Relaxed point defects in TiVC (I-42d)

Each is one defect in a periodic cell, named by the atoms that it adds and removes. Nearby atoms may have rearranged, and its site needn't be the most stable one. Unless it was free, the lattice is the bulk crystal's, which may come from another functional.

One interstitial O atom (C24OTi24V24), relaxed in r2SCAN with the lattice free:
73
Lattice="7.0045 -6.9825 0.0001 6.8418 6.8215 0 -3.4209 -3.4107 9.0407" pbc="T T T"
C 5.189 -5.21 0.749
V 10.786 -1.989 0.735
C 1.82 -1.77 0.749
V 3.065 1.83 0.735
Ti 7.293 -5.369 0.758
V 3.857 -1.963 0.792
C 8.772 -1.845 0.751
Ti 6.672 -1.696 0.75
Ti 7.178 1.537 0.75
C 5.078 1.686 0.751
V 9.994 1.804 0.792
Ti 6.558 5.211 0.758
V 8.796 -0.484 2.248
V 5.054 0.326 2.248
V 5.163 -6.59 2.257
Ti 5.457 -3.807 2.275
O 3.504 -3.49 2.261
Ti 8.611 -3.262 2.273
Ti 1.552 -3.173 2.275
C 12.112 -1.78 2.258
C 5.285 -1.646 2.266
V 1.846 -0.39 2.257
C 8.565 1.488 2.266
C 1.739 1.622 2.258
Ti 5.24 3.104 2.273
Ti 3.232 -5.041 3.731
Ti 3.776 -1.939 3.731
V 7.374 -5.406 3.757
C 5.344 -5.24 3.767
Ti 10.698 -1.945 3.784
C 8.602 -1.808 3.769
C 1.665 -1.74 3.767
V 6.584 -1.665 3.778
V -0.365 -1.574 3.757
V 7.266 1.507 3.778
C 5.249 1.649 3.769
Ti 3.152 1.786 3.784
Ti 5.164 -6.665 5.279
C 8.699 -5.196 5.273
C 1.789 -5.109 5.269
V 5.394 -3.883 5.283
V 8.573 -3.173 5.269
V 1.615 -3.097 5.283
C 5.22 -1.871 5.269
C -1.69 -1.784 5.273
Ti 8.77 -0.383 5.288
Ti 1.845 -0.315 5.279
Ti 5.081 0.224 5.288
V 5.277 3.015 5.269
V 3.948 -8.805 6.768
Ti 7.273 -5.357 6.789
Ti 0.352 -5.287 6.796
C 5.167 -5.219 6.782
V 3.143 -5.086 6.782
V 3.865 -1.894 6.782
C 1.842 -1.761 6.782
C 8.763 -1.842 6.778
Ti 6.657 -1.693 6.796
Ti -0.265 -1.623 6.789
C 5.087 1.684 6.778
V 3.061 1.825 6.768
C 5.285 -8.607 8.279
V 1.998 -7.294 8.259
V 5.143 -6.586 8.275
C 1.789 -5.289 8.304
Ti 5.343 -3.794 8.302
Ti -1.572 -3.726 8.305
Ti 8.58 -3.254 8.305
Ti 1.666 -3.186 8.302
C 5.22 -1.691 8.304
V 1.866 -0.394 8.275
V 5.011 0.314 8.259
C 1.724 1.627 8.279
